Relaxed structures from a DFT study of HCHO adsorbed on fluorinated α-Al2O3(0001), with 15.3 bridging F per nm²

They can include metastable forms and reference structures, such as a clean host or a free molecule. Learned potentials proposed many of the starting structures, and made any amorphous part.

A slab (Al42CF42H2O43), relaxed in r2SCAN+rVV10 with the first 28 atoms held:
130
Lattice="12.5758 0 0 -6.2879 10.891 0 0 0 23" pbc="T T F"
F 10.91 0.639 5
F 1.387 1.123 5.001
F 3.873 1.349 5.001
F 6.419 2.195 5.001
F 9.472 2.679 5
F -0.618 2.905 5
F 1.928 3.751 5
F 4.981 4.235 5
F 7.466 4.461 5
F -2.563 5.307 5
F 0.489 5.791 5
F 2.975 6.017 5
F 5.521 6.863 5
F -4.002 7.347 5
F -1.516 7.573 5
F 1.03 8.419 5.001
F 4.082 8.903 5
F 6.568 9.129 5
F -3.462 9.975 5
F -0.409 10.459 5
F 2.077 10.684 5
Al 5.391 1.038 5.824
Al 0.899 2.593 5.824
Al 8.984 4.149 5.824
Al 4.492 5.705 5.824
Al 0.001 7.261 5.824
Al -4.49 8.817 5.824
Al 3.594 10.373 5.824
Al 2.696 0.52 6.153
Al 10.78 2.075 6.152
Al 6.288 3.63 6.153
Al 1.798 5.186 6.152
Al -2.694 6.742 6.152
Al 5.391 8.298 6.151
Al 0.899 9.854 6.152
O 4.28 0.076 7.066
O 6.779 0.556 7.065
O 9.605 0.924 7.066
O -0.212 1.632 7.065
O 2.287 2.113 7.068
O 5.113 2.48 7.068
O 7.874 3.188 7.065
O 10.372 3.668 7.065
O 0.622 4.036 7.065
O 3.382 4.744 7.067
O 5.88 5.224 7.066
O 8.707 5.592 7.066
O -1.11 6.3 7.066
O 1.388 6.78 7.065
O 4.216 7.148 7.064
O 6.975 7.855 7.066
O -3.103 8.335 7.065
O -0.277 8.704 7.066
O 2.484 9.412 7.066
O 4.982 9.892 7.065
O -4.768 10.258 7.065
Al 0.001 0.001 7.878
Al 8.085 1.556 7.88
Al 3.594 3.112 7.893
Al -0.897 4.668 7.878
Al 7.187 6.223 7.881
Al 2.696 7.779 7.879
Al -1.796 9.336 7.88
Al 5.39 1.04 8.427
Al 0.901 2.593 8.425
Al 8.983 4.149 8.425
Al 4.492 5.703 8.426
Al 0.001 7.263 8.425
Al -4.492 8.815 8.424
Al 3.594 10.373 8.425
O 8.363 0.113 9.242
O 11.188 0.483 9.242
O 1.11 0.957 9.236
O 3.871 1.669 9.245
O 6.701 2.038 9.239
O 9.2 2.518 9.241
O -0.62 3.224 9.242
O 2.205 3.594 9.244
O 4.705 4.073 9.245
O 7.464 4.781 9.241
O -2.285 5.15 9.242
O 0.214 5.629 9.241
O 2.971 6.34 9.237
O 5.799 6.706 9.241
O 8.299 7.184 9.242
O -1.519 7.892 9.242
O 1.306 8.264 9.241
O 3.807 8.742 9.242
O 6.564 9.446 9.241
O -3.185 9.816 9.24
O -0.685 10.297 9.242
Al 2.694 0.518 10.154
Al 10.781 2.075 10.16
Al 6.289 3.629 10.163
Al 1.799 5.188 10.154
Al -2.695 6.743 10.162
Al 5.389 8.296 10.162
Al 0.899 9.856 10.162
Al 8.087 1.557 10.475
Al 3.597 3.113 10.504
Al -0.897 4.669 10.472
Al 7.186 6.222 10.476
Al 2.694 7.781 10.474
Al -1.796 9.338 10.476
Al 6.288 10.888 10.471
F 7.059 0.402 11.311
F 9.603 1.244 11.311
F -0.481 1.467 11.312
F 2.538 1.951 11.292
F 5.123 2.786 11.3
F 7.607 3.027 11.307
F -1.92 3.512 11.314
F 0.617 4.356 11.314
F 3.108 4.601 11.297
F 6.159 5.067 11.31
F 8.702 5.911 11.311
F -1.383 6.135 11.311
F 1.661 6.628 11.306
F 4.208 7.466 11.31
F 6.7 7.691 11.311
F -2.824 8.181 11.311
F -0.282 9.025 11.312
F 2.209 9.248 11.311
F 5.26 9.736 11.311
F -4.775 10.575 11.308
F -2.287 10.805 11.309
H 1.455 2.699 13.476
O 3.411 3.132 13.724
C 2.293 2.992 14.139
H 2.045 3.151 15.207

A slab (Al42CF42H2O43), relaxed in r2SCAN+rVV10 with the first 28 atoms held:
130
Lattice="12.5758 0 0 -6.2879 10.891 0 0 0 23" pbc="T T F"
F 10.91 0.639 5
F 1.387 1.123 5.001
F 3.873 1.349 5.001
F 6.419 2.195 5.001
F 9.472 2.679 5
F -0.618 2.905 5
F 1.928 3.751 5
F 4.981 4.235 5
F 7.466 4.461 5
F -2.563 5.307 5
F 0.489 5.791 5
F 2.975 6.017 5
F 5.521 6.863 5
F -4.002 7.347 5
F -1.516 7.573 5
F 1.03 8.419 5.001
F 4.082 8.903 5
F 6.568 9.129 5
F -3.462 9.975 5
F -0.409 10.459 5
F 2.077 10.684 5
Al 5.391 1.038 5.824
Al 0.899 2.593 5.824
Al 8.984 4.149 5.824
Al 4.492 5.705 5.824
Al 0.001 7.261 5.824
Al -4.49 8.817 5.824
Al 3.594 10.373 5.824
Al 2.696 0.52 6.153
Al 10.78 2.075 6.152
Al 6.288 3.63 6.153
Al 1.798 5.186 6.152
Al -2.694 6.742 6.152
Al 5.391 8.298 6.151
Al 0.899 9.854 6.152
O 4.28 0.076 7.066
O 6.779 0.556 7.065
O 9.605 0.924 7.066
O -0.212 1.632 7.065
O 2.287 2.113 7.068
O 5.113 2.48 7.068
O 7.874 3.188 7.065
O 10.372 3.668 7.065
O 0.622 4.036 7.065
O 3.382 4.743 7.067
O 5.88 5.224 7.066
O 8.707 5.592 7.066
O -1.11 6.3 7.066
O 1.388 6.78 7.065
O 4.216 7.148 7.064
O 6.975 7.855 7.065
O -3.103 8.335 7.065
O -0.277 8.704 7.066
O 2.483 9.412 7.066
O 4.982 9.892 7.065
O -4.768 10.258 7.065
Al 0.001 0.001 7.878
Al 8.085 1.556 7.88
Al 3.594 3.112 7.893
Al -0.897 4.668 7.878
Al 7.187 6.223 7.881
Al 2.696 7.779 7.879
Al -1.796 9.336 7.88
Al 5.39 1.04 8.427
Al 0.901 2.593 8.425
Al 8.984 4.149 8.425
Al 4.492 5.703 8.426
Al 0.001 7.263 8.425
Al -4.492 8.815 8.424
Al 3.594 10.373 8.425
O 8.363 0.113 9.242
O 11.188 0.483 9.242
O 1.11 0.957 9.236
O 3.871 1.669 9.245
O 6.702 2.038 9.238
O 9.2 2.518 9.241
O -0.62 3.224 9.242
O 2.205 3.594 9.244
O 4.705 4.074 9.245
O 7.464 4.781 9.241
O -2.285 5.15 9.242
O 0.214 5.629 9.241
O 2.971 6.34 9.237
O 5.799 6.706 9.241
O 8.299 7.184 9.242
O -1.519 7.892 9.242
O 1.306 8.264 9.241
O 3.807 8.741 9.242
O 6.564 9.446 9.24
O -3.185 9.816 9.24
O -0.685 10.297 9.242
Al 2.694 0.518 10.154
Al 10.781 2.075 10.16
Al 6.289 3.629 10.163
Al 1.799 5.188 10.154
Al -2.694 6.743 10.162
Al 5.389 8.296 10.162
Al 0.899 9.856 10.162
Al 8.087 1.557 10.475
Al 3.597 3.112 10.504
Al -0.897 4.669 10.472
Al 7.186 6.222 10.476
Al 2.694 7.781 10.474
Al -1.796 9.338 10.476
Al 6.288 10.888 10.471
F 7.059 0.402 11.31
F 9.603 1.244 11.311
F -0.481 1.467 11.312
F 2.538 1.952 11.292
F 5.124 2.785 11.299
F 7.608 3.028 11.307
F -1.92 3.512 11.314
F 0.617 4.356 11.314
F 3.107 4.6 11.298
F 6.159 5.067 11.31
F 8.702 5.911 11.311
F -1.383 6.135 11.311
F 1.661 6.627 11.306
F 4.208 7.466 11.31
F 6.7 7.691 11.311
F -2.824 8.181 11.311
F -0.282 9.025 11.312
F 2.209 9.248 11.311
F 5.26 9.736 11.311
F -4.775 10.574 11.308
F -2.287 10.805 11.309
H 1.476 2.73 13.496
O 3.444 3.119 13.721
C 2.33 2.995 14.151
H 2.102 3.139 15.226

A slab (Al42CF42H2O43), relaxed in r2SCAN+rVV10 with the first 28 atoms held:
130
Lattice="12.5758 0 0 -6.2879 10.891 0 0 0 23" pbc="T T F"
F 10.91 0.639 5
F 1.387 1.123 5.001
F 3.873 1.349 5.001
F 6.419 2.195 5.001
F 9.472 2.679 5
F -0.618 2.905 5
F 1.928 3.751 5
F 4.981 4.235 5
F 7.466 4.461 5
F -2.563 5.307 5
F 0.489 5.791 5
F 2.975 6.017 5
F 5.521 6.863 5
F -4.002 7.347 5
F -1.516 7.573 5
F 1.03 8.419 5.001
F 4.082 8.903 5
F 6.568 9.129 5
F -3.462 9.975 5
F -0.409 10.459 5
F 2.077 10.684 5
Al 5.391 1.038 5.824
Al 0.899 2.593 5.824
Al 8.984 4.149 5.824
Al 4.492 5.705 5.824
Al 0.001 7.261 5.824
Al -4.49 8.817 5.824
Al 3.594 10.373 5.824
Al 2.696 0.518 6.153
Al 10.78 2.074 6.152
Al 6.289 3.631 6.152
Al 1.797 5.186 6.152
Al -2.694 6.742 6.152
Al 5.391 8.298 6.152
Al 0.899 9.854 6.152
O 4.28 0.076 7.066
O 6.778 0.556 7.066
O 9.605 0.924 7.066
O -0.211 1.632 7.066
O 2.287 2.112 7.066
O 5.114 2.48 7.065
O 7.873 3.188 7.066
O 10.372 3.668 7.066
O 0.622 4.036 7.066
O 3.381 4.744 7.065
O 5.88 5.224 7.066
O 8.707 5.591 7.066
O -1.109 6.3 7.066
O 1.389 6.78 7.066
O 4.215 7.147 7.065
O 6.975 7.855 7.066
O -3.103 8.335 7.065
O -0.276 8.703 7.066
O 2.483 9.412 7.066
O 4.981 9.892 7.066
O -4.767 10.259 7.066
Al 0.001 0 7.882
Al 8.086 1.556 7.881
Al 3.595 3.112 7.878
Al -0.898 4.668 7.881
Al 7.187 6.224 7.885
Al 2.696 7.78 7.879
Al -1.796 9.335 7.881
Al 5.39 1.036 8.425
Al 0.899 2.593 8.426
Al 8.984 4.15 8.426
Al 4.494 5.706 8.425
Al 0 7.261 8.425
Al -4.491 8.816 8.426
Al 3.594 10.373 8.426
O 8.362 0.113 9.242
O 11.188 0.484 9.241
O 1.113 0.962 9.242
O 3.87 1.668 9.241
O 6.697 2.037 9.241
O 9.197 2.517 9.242
O -0.62 3.225 9.242
O 2.206 3.595 9.243
O 4.705 4.071 9.24
O 7.464 4.781 9.241
O -2.284 5.15 9.241
O 0.215 5.63 9.242
O 2.972 6.335 9.242
O 5.798 6.705 9.242
O 8.299 7.184 9.242
O -1.52 7.892 9.242
O 1.307 8.261 9.242
O 3.807 8.74 9.241
O 6.564 9.45 9.24
O -3.184 9.817 9.242
O -0.684 10.296 9.242
Al 2.694 0.517 10.163
Al 10.78 2.075 10.163
Al 6.291 3.63 10.156
Al 1.797 5.188 10.159
Al -2.695 6.742 10.164
Al 5.392 8.299 10.166
Al 0.898 9.854 10.163
Al 0 -0.001 10.478
Al 8.086 1.556 10.476
Al 3.594 3.109 10.47
Al -0.897 4.668 10.476
Al 7.187 6.226 10.486
Al 2.695 7.782 10.472
Al -1.797 9.335 10.477
F 7.056 0.402 11.311
F 9.6 1.243 11.311
F -0.485 1.47 11.31
F 2.567 1.958 11.312
F 5.107 2.8 11.312
F 7.597 3.024 11.31
F -1.925 3.513 11.311
F 0.62 4.356 11.311
F 3.112 4.579 11.316
F 6.152 5.063 11.301
F 8.704 5.907 11.309
F -1.381 6.137 11.31
F 1.673 6.623 11.314
F 4.207 7.463 11.309
F 6.704 7.701 11.303
F -2.824 8.18 11.31
F -0.281 9.022 11.311
F 2.209 9.248 11.311
F 5.255 9.738 11.308
F -4.773 10.579 11.31
F -2.281 10.804 11.31
H 4.835 4.633 13.693
C 4.709 5.725 13.841
H 3.664 6.086 13.933
O 5.647 6.471 13.895
